Relaxed structures from a DFT study of Al on C's site in SiC (P63mc)

They can include metastable forms and reference structures, such as a clean host or a free molecule. Learned potentials proposed many of the starting structures, and made any amorphous part.

A periodic cell (1 Al, 91 C and 92 Si atoms, charge -1), relaxed in r2SCAN:
184
Lattice="1.5389 7.9964 10.0772 10.7724 7.9964 0 -9.2335 10.6619 0" pbc="T T T"
Si -0.001 5.316 0.001
Si 6.153 5.337 0.009
Si -4.618 7.995 0.001
Si -1.544 7.98 0.013
Si 1.541 7.981 0.013
Si -0.003 10.649 0.003
Si -3.081 10.656 0.003
Si 3.074 10.658 0
Si -4.622 13.328 0.004
Si -1.543 13.325 0
Si 1.544 13.325 -0.001
Si 4.624 13.322 0.006
Si 3.082 15.992 0.002
C 1.588 2.692 1.796
C 9.18 10.688 1.794
C 1.537 18.595 1.795
C -0.001 5.32 1.892
C 3.089 5.332 1.883
C -4.625 7.995 1.888
C -1.546 7.984 1.896
C 1.543 7.986 1.897
C 4.623 7.998 1.886
C 7.7 7.995 1.889
C -6.164 10.664 1.891
C -3.083 10.654 1.89
C -0.006 10.653 1.89
C 3.07 10.656 1.886
C 6.146 10.661 1.876
C -4.61 13.328 1.888
C -1.538 13.318 1.886
C 1.539 13.318 1.887
C 4.617 13.317 1.889
C 7.683 13.327 1.88
C -3.072 15.995 1.893
C 0 15.976 1.88
C 3.077 15.982 1.886
Si 10.77 9.769 2.228
Si -1.553 4.436 2.512
Si 1.552 4.437 2.513
Si -3.09 7.105 2.521
Si -0.002 7.097 2.524
Si 3.089 7.107 2.521
Si 6.162 7.109 2.523
Si -4.627 9.772 2.521
Si -1.545 9.763 2.52
Si 1.533 9.766 2.518
Si 4.611 9.775 2.515
Si 7.69 9.78 2.51
Si -6.154 12.448 2.516
Si -3.074 12.433 2.518
Si 0.001 12.431 2.516
Si 3.076 12.432 2.517
Si 6.153 12.432 2.518
Si -4.61 15.104 2.521
Si -1.537 15.093 2.518
Si 1.539 15.094 2.517
Si 4.614 15.093 2.519
Si 0.008 17.754 2.511
Si 3.067 17.758 2.514
C 1.593 4.527 4.407
C -0.004 7.107 4.413
C 3.099 7.135 4.412
C -4.627 9.775 4.412
C -1.546 9.764 4.41
C 1.524 9.768 4.409
C 4.584 9.78 4.407
C 7.596 9.77 4.405
C -6.057 12.442 4.41
C -3.048 12.423 4.41
C 0.007 12.426 4.409
C 3.074 12.429 4.41
C 6.147 12.435 4.412
C 9.176 12.522 4.405
C -4.6 15.108 4.414
C -1.55 15.066 4.411
C 1.539 15.081 4.412
C 4.627 15.071 4.412
C 7.669 15.131 4.413
C -0.047 17.673 4.407
C 3.121 17.678 4.41
C -3.074 17.768 4.415
Al 1.537 20.432 4.421
Si -0.003 5.323 5.028
Si -1.547 7.991 5.033
Si 1.539 7.993 5.03
Si 4.628 8.009 5.034
Si -3.084 10.652 5.032
Si -0.011 10.653 5.031
Si 3.058 10.655 5.031
Si 6.109 10.661 5.036
Si -4.564 13.327 5.039
Si -1.531 13.306 5.034
Si 1.539 13.312 5.034
Si 4.615 13.312 5.034
Si 7.662 13.365 5.039
Si -0.019 15.939 5.04
Si 3.095 15.943 5.041
Si -6.123 16.031 5.035
Si -3.067 15.99 5.037
Si 6.14 16.002 5.038
Si -1.531 18.657 5.033
Si 4.606 18.661 5.034
Si 8.999 10.794 5.144
Si 1.536 18.385 5.148
Si 3.309 21.457 5.145
C 1.539 7.987 6.915
C -3.09 10.652 6.918
C -0.009 10.655 6.915
C 3.071 10.658 6.917
C 6.147 10.661 6.927
C -4.601 13.329 6.932
C -1.535 13.32 6.919
C 1.539 13.32 6.922
C 4.615 13.323 6.921
C 7.679 13.334 6.933
C 10.768 13.317 6.916
C -6.136 15.997 6.926
C -3.07 15.991 6.928
C -0.001 15.971 6.935
C 3.077 15.973 6.936
C 6.144 15.996 6.927
C 9.226 15.983 6.919
C -4.606 18.66 6.921
C -1.532 18.654 6.926
C 4.607 18.659 6.926
C 1.537 18.595 7.024
C -0.05 21.348 7.022
C 3.128 21.35 7.022
Si -0.006 8.875 7.538
Si 3.081 8.878 7.539
Si -1.554 11.546 7.536
Si 1.532 11.545 7.542
Si 4.616 11.549 7.544
Si -7.691 16.863 7.536
Si 7.666 11.565 7.603
Si -3.067 14.214 7.559
Si -0.001 14.2 7.561
Si 3.078 14.202 7.563
Si 6.147 14.221 7.56
Si 9.229 14.208 7.554
Si 1.538 16.841 7.606
Si -4.607 16.887 7.558
Si -1.531 16.876 7.559
Si 4.606 16.88 7.56
Si 7.689 16.875 7.552
Si -3.072 19.549 7.557
Si -0.002 19.543 7.57
Si 3.075 19.544 7.57
Si 6.15 19.547 7.553
Si 1.538 22.209 7.566
Si 4.649 22.226 7.6
C 3.08 8.88 9.425
C 1.534 11.547 9.427
C -1.564 11.556 9.414
C 4.631 11.559 9.422
C 7.694 16.877 9.448
C 10.767 16.873 9.424
C 6.149 19.543 9.448
C 3.08 24.849 9.416
C -3.076 14.216 9.452
C -0.001 14.203 9.456
C 3.077 14.205 9.458
C 6.154 14.22 9.454
C 9.233 14.212 9.451
C 1.537 16.849 9.49
C -4.613 16.885 9.454
C -1.537 16.874 9.456
C 4.612 16.877 9.456
C -3.078 19.546 9.454
C -0.005 19.539 9.467
C 3.076 19.54 9.465
C -1.556 22.223 9.485
C 1.539 22.207 9.461
C 4.639 22.217 9.482
Si 1.538 7.965 10.022
Si -0.027 10.669 10.021
Si 3.096 10.67 10.025
Si -1.545 13.321 10.07
Si 4.62 13.324 10.074
Si 6.155 15.994 10.076
Si 9.238 15.99 10.073
Si -4.622 18.661 10.076
Si 7.688 18.656 10.066
Si 1.541 23.981 10.07

A periodic cell (92 C and 92 Si atoms), relaxed in r2SCAN:
184
Lattice="1.5389 7.9964 10.0772 10.7724 7.9964 0 -9.2335 10.6619 0" pbc="T T T"
Si 0 0 0
Si -1.539 2.666 0
Si 1.539 2.666 0
Si -3.078 5.331 0
Si 0 5.331 0
Si 3.078 5.331 0
Si 6.156 5.331 0
Si -4.617 7.996 0
Si -1.539 7.996 0
Si 1.539 7.996 0
Si 4.617 7.996 0
Si 7.694 7.996 0
Si -6.156 10.662 0
Si -3.078 10.662 0
Si 0 10.662 0
Si 3.078 10.662 0
Si 6.156 10.662 0
Si -4.617 13.327 0
Si -1.539 13.327 0
Si 1.539 13.327 0
Si 4.617 13.327 0
Si 0 15.993 0
Si 3.078 15.993 0
C 1.539 2.666 1.889
C 0 5.331 1.889
C 3.078 5.331 1.889
C -4.617 7.996 1.889
C -1.539 7.996 1.889
C 1.539 7.996 1.889
C 4.617 7.996 1.889
C 7.694 7.996 1.889
C -6.156 10.662 1.889
C -3.078 10.662 1.889
C 0 10.662 1.889
C 3.078 10.662 1.889
C 6.156 10.662 1.889
C 9.233 10.662 1.889
C -4.617 13.327 1.889
C -1.539 13.327 1.889
C 1.539 13.327 1.889
C 4.617 13.327 1.889
C 7.695 13.327 1.889
C -3.078 15.993 1.889
C 0 15.993 1.889
C 3.078 15.993 1.889
C 1.539 18.658 1.889
Si -1.539 4.442 2.52
Si 1.539 4.442 2.52
Si -3.078 7.108 2.52
Si 0 7.108 2.52
Si 3.078 7.108 2.52
Si 6.156 7.108 2.52
Si -4.617 9.773 2.52
Si -1.539 9.773 2.52
Si 1.539 9.773 2.52
Si 4.617 9.773 2.52
Si 7.695 9.773 2.52
Si 10.772 9.773 2.52
Si -6.156 12.439 2.52
Si -3.078 12.439 2.52
Si 0 12.439 2.52
Si 3.078 12.439 2.52
Si 6.156 12.439 2.52
Si -4.617 15.104 2.52
Si -1.539 15.104 2.52
Si 1.539 15.104 2.52
Si 4.617 15.104 2.52
Si 0 17.77 2.52
Si 3.078 17.77 2.52
C 1.539 4.442 4.415
C 0 7.108 4.415
C 3.078 7.108 4.415
C -4.617 9.773 4.415
C -1.539 9.773 4.415
C 1.539 9.773 4.415
C 4.617 9.773 4.415
C 7.695 9.773 4.415
C -6.156 12.439 4.415
C -3.078 12.439 4.415
C 0 12.439 4.415
C 3.078 12.439 4.415
C 6.156 12.439 4.415
C 9.233 12.439 4.415
C -4.617 15.104 4.415
C -1.539 15.104 4.415
C 1.539 15.104 4.415
C 4.617 15.104 4.415
C 7.695 15.104 4.415
C -3.078 17.77 4.415
C 0 17.77 4.415
C 3.078 17.77 4.415
C 1.539 20.435 4.415
Si 0 5.331 5.038
Si -1.539 7.996 5.038
Si 1.539 7.996 5.038
Si 4.617 7.996 5.038
Si -3.078 10.662 5.038
Si 0 10.662 5.038
Si 3.078 10.662 5.038
Si 6.156 10.662 5.038
Si 9.233 10.662 5.038
Si -4.617 13.327 5.038
Si -1.539 13.327 5.038
Si 1.539 13.327 5.038
Si 4.617 13.327 5.038
Si 7.695 13.327 5.038
Si -6.156 15.993 5.038
Si -3.078 15.993 5.038
Si 0 15.993 5.038
Si 3.078 15.993 5.038
Si 6.156 15.993 5.038
Si -1.539 18.658 5.038
Si 1.539 18.658 5.038
Si 4.617 18.658 5.038
Si 3.078 21.324 5.038
C 1.539 7.996 6.927
C -3.078 10.662 6.927
C 0 10.662 6.927
C 3.078 10.662 6.927
C 6.156 10.662 6.927
C -4.617 13.327 6.927
C -1.539 13.327 6.927
C 1.539 13.327 6.927
C 4.617 13.327 6.927
C 7.695 13.327 6.927
C 10.772 13.327 6.927
C -6.156 15.993 6.927
C -3.078 15.993 6.927
C 0 15.993 6.927
C 3.078 15.993 6.927
C 6.156 15.993 6.927
C 9.233 15.993 6.927
C -4.617 18.658 6.927
C -1.539 18.658 6.927
C 1.539 18.658 6.927
C 4.617 18.658 6.927
C 0 21.324 6.927
C 3.078 21.324 6.927
Si 0 8.885 7.558
Si 3.078 8.885 7.558
Si -1.539 11.55 7.558
Si 1.539 11.55 7.558
Si 4.617 11.55 7.558
Si 7.694 11.55 7.558
Si -3.078 14.216 7.558
Si 0 14.216 7.558
Si 3.078 14.216 7.558
Si 6.156 14.216 7.558
Si 9.233 14.216 7.558
Si -7.695 16.881 7.558
Si -4.617 16.881 7.558
Si -1.539 16.881 7.558
Si 1.539 16.881 7.558
Si 4.617 16.881 7.558
Si 7.695 16.881 7.558
Si -3.078 19.547 7.558
Si 0 19.547 7.558
Si 3.078 19.547 7.558
Si 6.156 19.547 7.558
Si 1.539 22.212 7.558
Si 4.617 22.212 7.558
C 3.078 8.885 9.453
C -1.539 11.55 9.453
C 1.539 11.55 9.453
C 4.617 11.55 9.453
C -3.078 14.216 9.453
C 0 14.216 9.453
C 3.078 14.216 9.453
C 6.156 14.216 9.453
C 9.233 14.216 9.453
C -4.617 16.881 9.453
C -1.539 16.881 9.453
C 1.539 16.881 9.453
C 4.617 16.881 9.453
C 7.695 16.881 9.453
C 10.772 16.881 9.453
C -3.078 19.547 9.453
C 0 19.547 9.453
C 3.078 19.547 9.453
C 6.156 19.547 9.453
C -1.539 22.212 9.453
C 1.539 22.212 9.453
C 4.617 22.212 9.453
C 3.078 24.878 9.453

A periodic cell (1 Al, 91 C and 92 Si atoms, charge +1, atomic moments summing to 1 μB), relaxed in r2SCAN:
184
Lattice="1.5389 7.9964 10.0772 10.7724 7.9964 0 -9.2335 10.6619 0" pbc="T T T"
Si 6.154 5.341 0.009
Si -4.617 7.997 0.001
Si -1.545 7.982 0.015
Si 1.544 7.982 0.015
Si 4.618 7.999 0
Si -3.082 10.659 0.01
Si -0.002 10.652 0.014
Si 3.077 10.658 0.007
Si -4.622 13.33 0.003
Si -1.543 13.327 0.011
Si 1.542 13.325 0.009
Si 4.626 13.324 0.009
Si 3.082 15.995 0.001
C 1.592 2.693 1.783
C 9.18 10.69 1.782
C 1.539 18.597 1.786
C 0 5.319 1.89
C 3.088 5.332 1.881
C -4.623 7.997 1.888
C -1.544 7.988 1.897
C 1.542 7.987 1.897
C 4.623 7.997 1.888
C 7.703 7.999 1.888
C -6.165 10.665 1.892
C -3.084 10.657 1.894
C -0.003 10.655 1.895
C 3.075 10.658 1.89
C 6.15 10.663 1.879
C -4.613 13.328 1.889
C -1.538 13.324 1.893
C 1.539 13.323 1.892
C 4.617 13.322 1.891
C 7.686 13.328 1.88
C -3.072 15.999 1.893
C 0.002 15.985 1.883
C 3.076 15.988 1.887
Si 10.774 9.774 2.167
Si -1.552 4.436 2.493
Si 1.552 4.438 2.493
Si -3.087 7.107 2.517
Si -0.001 7.1 2.518
Si 3.086 7.108 2.515
Si 6.162 7.111 2.519
Si -4.624 9.773 2.519
Si -1.544 9.767 2.521
Si 1.537 9.768 2.519
Si 4.614 9.773 2.512
Si 7.692 9.782 2.492
Si -6.153 12.448 2.499
Si -3.075 12.435 2.517
Si 0 12.434 2.519
Si 3.077 12.434 2.518
Si 6.153 12.437 2.514
Si -4.608 15.106 2.514
Si -1.537 15.1 2.516
Si 1.539 15.098 2.516
Si 4.615 15.099 2.515
Si 0.008 17.76 2.497
Si 3.068 17.762 2.5
C 1.567 4.488 4.405
C -0.003 7.103 4.411
C 3.091 7.124 4.408
C -4.628 9.775 4.412
C -1.545 9.768 4.411
C 1.53 9.768 4.409
C 4.598 9.773 4.407
C 7.643 9.77 4.404
C -6.104 12.439 4.411
C -3.059 12.429 4.41
C 0.004 12.431 4.41
C 3.075 12.433 4.41
C 6.151 12.437 4.411
C 9.204 12.482 4.404
C -4.605 15.106 4.411
C -1.547 15.085 4.41
C 1.538 15.092 4.413
C 4.624 15.087 4.409
C 7.679 15.121 4.41
C -0.027 17.72 4.409
C 3.101 17.724 4.412
C -3.073 17.772 4.413
Al 1.539 20.432 4.362
Si -0.003 5.337 5.038
Si -1.544 7.995 5.031
Si 1.538 7.995 5.028
Si 4.625 8.003 5.035
Si -3.082 10.653 5.031
Si -0.006 10.655 5.029
Si 3.063 10.659 5.029
Si 6.109 10.666 5.036
Si -4.563 13.333 5.041
Si -1.529 13.315 5.033
Si 1.538 13.314 5.035
Si 4.61 13.319 5.033
Si 7.66 13.365 5.041
Si -0.016 15.942 5.045
Si 3.091 15.944 5.044
Si -6.117 16.03 5.036
Si -3.068 15.995 5.038
Si 6.145 15.999 5.038
Si -1.544 18.653 5.047
Si 4.62 18.654 5.048
Si 8.953 10.821 5.199
Si 1.535 18.336 5.205
Si 3.358 21.486 5.198
C 1.539 7.989 6.912
C -3.085 10.656 6.913
C -0.006 10.659 6.913
C 3.077 10.659 6.913
C 6.154 10.662 6.922
C -4.606 13.328 6.931
C -1.537 13.326 6.916
C 1.538 13.322 6.92
C 4.615 13.329 6.917
C 7.686 13.331 6.931
C 10.768 13.321 6.918
C -6.142 15.991 6.922
C -3.073 15.995 6.926
C 0.001 15.98 6.936
C 3.076 15.981 6.935
C 6.15 15.995 6.925
C 9.229 15.989 6.916
C -4.612 18.659 6.918
C -1.538 18.657 6.931
C 4.614 18.656 6.931
C 1.538 18.61 7.028
C -0.038 21.342 7.022
C 3.115 21.342 7.021
Si -0.004 8.88 7.537
Si 3.079 8.881 7.539
Si 1.535 11.546 7.54
Si -1.552 11.55 7.533
Si 4.617 11.555 7.539
Si -7.69 16.871 7.537
Si 7.657 11.572 7.615
Si -3.066 14.218 7.56
Si -0.001 14.2 7.561
Si 3.076 14.201 7.561
Si 6.147 14.222 7.56
Si 9.23 14.219 7.557
Si 1.538 16.833 7.622
Si -4.608 16.888 7.559
Si -1.537 16.875 7.567
Si 4.615 16.875 7.566
Si 7.693 16.88 7.552
Si -3.082 19.549 7.561
Si -0.015 19.536 7.592
Si 3.091 19.536 7.589
Si 6.16 19.544 7.56
Si 1.538 22.225 7.584
Si 4.658 22.23 7.613
C 3.08 8.881 9.425
C 1.536 11.548 9.426
C -1.567 11.56 9.409
C 4.637 11.562 9.413
C 9.234 14.213 9.45
C 7.694 16.88 9.447
C 10.769 16.876 9.424
C 3.079 24.846 9.413
C -3.077 14.219 9.451
C -0.001 14.208 9.454
C 3.078 14.208 9.454
C 6.157 14.222 9.451
C -4.614 16.885 9.452
C -1.536 16.88 9.458
C 1.538 16.858 9.493
C 4.613 16.879 9.457
C -3.077 19.548 9.454
C -0.003 19.542 9.471
C 3.077 19.542 9.469
C 6.149 19.547 9.452
C -1.551 22.223 9.485
C 1.538 22.207 9.464
C 4.633 22.215 9.484
Si 1.538 7.961 10.004
Si -0.033 10.675 10.002
Si 3.105 10.676 10.004
Si -1.544 13.323 10.067
Si 1.538 13.316 10.07
Si 4.623 13.326 10.068
Si 9.236 15.994 10.067
Si -4.621 18.662 10.072
Si 7.689 18.658 10.065
Si 1.54 23.984 10.072

A periodic cell (1 Al, 91 C and 92 Si atoms, charge +3, atomic moments summing to 0.9 μB), relaxed in r2SCAN:
184
Lattice="1.5389 7.9964 10.0772 10.7724 7.9964 0 -9.2335 10.6619 0" pbc="T T T"
Si -3.083 5.337 0.001
Si 3.084 5.338 0.001
Si 6.156 5.338 0.005
Si -4.62 7.994 0.005
Si -1.544 7.994 0.009
Si 1.543 7.994 0.007
Si 4.619 7.997 0.004
Si -3.093 10.651 0.02
Si -0.001 10.65 0.02
Si 3.091 10.652 0.018
Si 6.151 10.664 0
Si -4.613 13.327 0.003
Si -1.546 13.33 0.018
Si 1.547 13.328 0.019
Si 4.619 13.324 0.005
Si -0.004 16.004 0.015
Si 3.081 15.99 0.002
C 1.546 2.67 1.929
C -0.001 5.339 1.889
C 3.084 5.337 1.885
C -4.62 7.996 1.891
C -1.54 7.998 1.894
C 1.539 7.998 1.893
C 4.618 8 1.892
C 7.688 7.993 1.888
C -6.151 10.658 1.888
C -3.079 10.659 1.899
C 0 10.661 1.896
C 3.076 10.662 1.897
C 6.148 10.665 1.885
C 9.226 10.666 1.931
C -4.608 13.33 1.886
C -1.536 13.325 1.893
C 1.54 13.326 1.895
C 4.615 13.325 1.889
C 7.687 13.334 1.885
C -3.076 15.993 1.892
C -0.002 15.986 1.891
C 3.078 15.983 1.885
C 1.538 18.65 1.931
Si 10.772 9.774 2.358
Si -1.547 4.479 2.504
Si 1.546 4.479 2.504
Si -3.082 7.116 2.52
Si 0 7.12 2.522
Si 3.081 7.117 2.519
Si 6.146 7.105 2.523
Si -4.612 9.767 2.526
Si -1.539 9.772 2.527
Si 1.539 9.773 2.526
Si 4.61 9.774 2.523
Si 7.659 9.762 2.506
Si -6.122 12.427 2.504
Si -3.071 12.435 2.523
Si 0.003 12.436 2.528
Si 3.08 12.437 2.528
Si 6.152 12.44 2.519
Si -4.613 15.108 2.519
Si -1.544 15.097 2.525
Si 1.54 15.098 2.525
Si 4.621 15.096 2.521
Si -0.029 17.749 2.51
Si 3.105 17.745 2.506
C 1.568 4.526 4.393
C 0.001 7.116 4.418
C 3.085 7.133 4.414
C -4.613 9.774 4.42
C -1.536 9.775 4.419
C 1.532 9.775 4.419
C 4.592 9.777 4.418
C 7.608 9.759 4.394
C -6.071 12.425 4.393
C -3.055 12.431 4.416
C 0.005 12.435 4.421
C 3.077 12.436 4.421
C 6.152 12.441 4.417
C 9.203 12.523 4.393
C -4.612 15.109 4.416
C -1.553 15.082 4.418
C 1.538 15.093 4.42
C 4.63 15.085 4.416
C 7.689 15.129 4.415
C -0.057 17.701 4.397
C 3.132 17.702 4.395
C -3.084 17.77 4.42
Si 0 5.357 5.043
Si -1.539 8.006 5.044
Si 1.539 8.007 5.043
Si 4.614 8.009 5.045
Si -3.07 10.658 5.045
Si 0 10.661 5.045
Si 3.061 10.664 5.045
Si 6.096 10.673 5.044
Si 8.963 10.82 4.978
Si -4.557 13.336 5.042
Si -1.529 13.313 5.047
Si 1.541 13.315 5.046
Si 4.613 13.319 5.045
Si 7.657 13.377 5.043
Si -7.426 13.484 4.976
Si -0.021 15.934 5.046
Si 3.098 15.934 5.045
Si -6.12 16.043 5.043
Si -3.076 15.993 5.044
Si 6.153 15.998 5.044
Si 1.538 18.344 4.981
Si -1.559 18.648 5.045
Si 4.635 18.649 5.043
Al 1.538 20.434 5.86
C 1.539 8.004 6.934
C -3.071 10.664 6.933
C 0.002 10.664 6.936
C 3.077 10.663 6.937
C 6.153 10.661 6.931
C -4.616 13.324 6.927
C -1.54 13.325 6.935
C 1.539 13.325 6.936
C 4.619 13.326 6.935
C 7.699 13.333 6.928
C 10.774 13.348 6.931
C -6.16 15.997 6.93
C -3.084 15.991 6.931
C -0.005 15.991 6.931
C 3.081 15.99 6.931
C 6.161 15.992 6.931
C 9.236 16.002 6.933
C -1.557 18.649 6.93
C 4.632 18.648 6.928
C -4.624 18.661 6.933
C 1.537 18.672 6.931
C 0.014 21.316 6.93
C 3.063 21.315 6.928
Si 0 8.892 7.566
Si 3.075 8.891 7.565
Si -1.533 11.55 7.567
Si 1.539 11.551 7.566
Si 4.609 11.554 7.568
Si 7.663 11.572 7.571
Si -3.074 14.216 7.566
Si 0 14.206 7.569
Si 3.078 14.207 7.568
Si 6.153 14.22 7.566
Si 9.227 14.237 7.566
Si 1.539 16.841 7.574
Si -7.688 16.902 7.567
Si -4.615 16.886 7.567
Si -1.55 16.866 7.568
Si 4.627 16.864 7.568
Si 7.697 16.885 7.564
Si -3.097 19.547 7.567
Si -0.078 19.501 7.63
Si 3.154 19.5 7.629
Si 6.174 19.544 7.565
Si 4.648 22.23 7.569
Si 1.539 22.302 7.628
C 3.078 8.887 9.468
C -1.539 11.552 9.467
C 1.54 11.552 9.469
C 4.619 11.552 9.466
C -3.083 14.216 9.455
C -0.002 14.217 9.459
C 3.08 14.216 9.458
C 6.16 14.217 9.455
C 9.235 14.218 9.456
C -4.619 16.88 9.457
C -1.541 16.88 9.458
C 1.538 16.88 9.455
C 4.618 16.88 9.457
C 7.693 16.885 9.457
C 10.772 16.883 9.469
C -3.078 19.548 9.457
C -0.005 19.543 9.478
C 3.08 19.543 9.477
C 6.153 19.547 9.453
C -1.535 22.215 9.453
C 1.54 22.215 9.476
C 4.614 22.209 9.45
C 3.078 24.88 9.466
Si 1.539 8 10.067
Si -0.002 10.666 10.066
Si 3.081 10.665 10.065
Si 1.539 13.337 10.076
Si 9.225 15.994 10.075
Si -4.613 18.654 10.076

A periodic cell (1 Al, 91 C and 92 Si atoms, charge +2, atomic moments summing to 1.5 μB), relaxed in r2SCAN:
184
Lattice="1.5389 7.9964 10.0772 10.7724 7.9964 0 -9.2335 10.6619 0" pbc="T T T"
Si 6.153 5.34 0.007
Si -4.615 7.997 0.002
Si -1.544 7.987 0.012
Si 1.544 7.988 0.012
Si 4.617 7.999 0.001
Si -3.08 10.659 0.006
Si -0.001 10.657 0.009
Si 3.078 10.659 0.003
Si -4.618 13.327 0.003
Si -1.54 13.326 0.005
Si 1.541 13.325 0.004
Si 4.626 13.324 0.006
Si 3.086 15.993 0
C 1.578 2.687 1.827
C 9.192 10.684 1.824
C 1.538 18.61 1.826
C 0 5.326 1.892
C 3.087 5.335 1.883
C -4.62 7.997 1.888
C -1.542 7.992 1.894
C 1.54 7.992 1.894
C 4.621 7.997 1.888
C 7.697 7.997 1.89
C -6.16 10.663 1.893
C -3.08 10.659 1.89
C -0.002 10.658 1.89
C 3.075 10.661 1.887
C 6.147 10.664 1.88
C -4.611 13.329 1.888
C -1.537 13.324 1.887
C 1.539 13.323 1.887
C 4.617 13.323 1.889
C 7.686 13.33 1.882
C -3.074 15.997 1.891
C 0 15.982 1.88
C 3.078 15.985 1.885
Si 10.77 9.772 2.125
Si -1.552 4.458 2.498
Si 1.552 4.458 2.499
Si -3.083 7.112 2.518
Si -0.001 7.111 2.52
Si 3.082 7.114 2.516
Si 6.154 7.107 2.521
Si -4.614 9.771 2.52
Si -1.54 9.771 2.52
Si 1.537 9.772 2.518
Si 4.608 9.774 2.513
Si 7.673 9.774 2.497
Si -6.136 12.44 2.503
Si -3.07 12.434 2.516
Si 0.001 12.434 2.517
Si 3.077 12.435 2.517
Si 6.151 12.439 2.514
Si -4.609 15.106 2.515
Si -1.541 15.097 2.515
Si 1.539 15.095 2.513
Si 4.62 15.097 2.515
Si -0.009 17.748 2.499
Si 3.085 17.75 2.502
C 1.57 4.502 4.405
C -0.003 7.11 4.412
C 3.09 7.131 4.41
C -4.623 9.775 4.413
C -1.543 9.77 4.412
C 1.529 9.772 4.411
C 4.593 9.774 4.408
C 7.63 9.767 4.402
C -6.091 12.436 4.409
C -3.055 12.428 4.409
C 0.005 12.432 4.41
C 3.075 12.434 4.41
C 6.151 12.438 4.412
C 9.202 12.497 4.403
C -4.605 15.108 4.413
C -1.55 15.081 4.409
C 1.539 15.091 4.411
C 4.628 15.084 4.41
C 7.681 15.127 4.411
C -0.036 17.711 4.405
C 3.111 17.715 4.407
C -3.076 17.771 4.415
Al 1.54 20.433 4.412
Si -0.002 5.35 5.043
Si -1.543 8.001 5.034
Si 1.538 8.001 5.03
Si 4.623 8.006 5.037
Si -3.077 10.654 5.034
Si -0.006 10.658 5.03
Si 3.06 10.661 5.031
Si 6.095 10.669 5.039
Si -4.55 13.335 5.042
Si -1.527 13.312 5.036
Si 1.538 13.312 5.036
Si 4.609 13.317 5.037
Si 7.652 13.378 5.043
Si -0.02 15.929 5.045
Si 3.097 15.931 5.045
Si -6.111 16.043 5.039
Si -3.068 15.994 5.041
Si 6.147 16 5.041
Si -1.552 18.648 5.05
Si 4.63 18.65 5.051
Si 8.919 10.843 5.173
Si 1.537 18.296 5.178
Si 3.391 21.506 5.176
C 1.54 7.993 6.917
C -3.083 10.658 6.918
C -0.005 10.659 6.918
C 3.075 10.66 6.919
C 6.151 10.664 6.924
C -4.604 13.329 6.929
C -1.537 13.325 6.92
C 1.537 13.321 6.923
C 4.614 13.328 6.922
C 7.685 13.334 6.93
C 10.77 13.328 6.921
C -6.142 15.996 6.925
C -3.072 15.995 6.928
C 0.001 15.98 6.932
C 3.077 15.981 6.932
C 6.151 15.995 6.926
C 9.23 15.991 6.92
C -4.612 18.661 6.923
C -1.541 18.656 6.929
C 4.618 18.655 6.929
C 1.539 18.624 6.996
C -0.028 21.338 6.992
C 3.107 21.339 6.993
Si -0.004 8.882 7.539
Si 3.079 8.883 7.542
Si -1.548 11.55 7.539
Si 1.534 11.547 7.543
Si 4.612 11.555 7.545
Si -7.689 16.878 7.542
Si 7.655 11.575 7.606
Si -3.064 14.219 7.562
Si 0 14.2 7.563
Si 3.075 14.201 7.563
Si 6.145 14.224 7.562
Si 9.228 14.223 7.558
Si 1.539 16.832 7.611
Si -4.605 16.889 7.561
Si -1.537 16.874 7.567
Si 4.616 16.874 7.566
Si 7.692 16.881 7.554
Si -3.083 19.549 7.562
Si -0.018 19.534 7.58
Si 3.096 19.535 7.579
Si 6.163 19.545 7.561
Si 1.539 22.231 7.574
Si 4.661 22.232 7.604
C 3.079 8.882 9.437
C 1.536 11.548 9.438
C -1.561 11.559 9.426
C 4.633 11.561 9.43
C 7.694 16.88 9.449
C 10.77 16.878 9.434
C 3.079 24.853 9.428
C -3.076 14.219 9.452
C -0.001 14.21 9.455
C 3.077 14.21 9.456
C 6.155 14.221 9.453
C 9.233 14.215 9.45
C -4.613 16.885 9.453
C -1.536 16.88 9.457
C 1.538 16.866 9.482
C 4.614 16.88 9.456
C -3.077 19.548 9.454
C -0.002 19.544 9.46
C 3.077 19.544 9.458
C 6.151 19.547 9.451
C -1.547 22.22 9.477
C 1.538 22.208 9.454
C 4.63 22.214 9.475
Si 1.538 7.966 10.006
Si -0.03 10.675 10.005
Si 3.101 10.675 10.007
Si -1.544 13.329 10.07
Si 1.538 13.324 10.072
Si 4.621 13.332 10.072
Si 9.23 15.992 10.068
Si -4.615 18.659 10.073
Si 7.686 18.656 10.067
Si 1.535 23.984 10.071
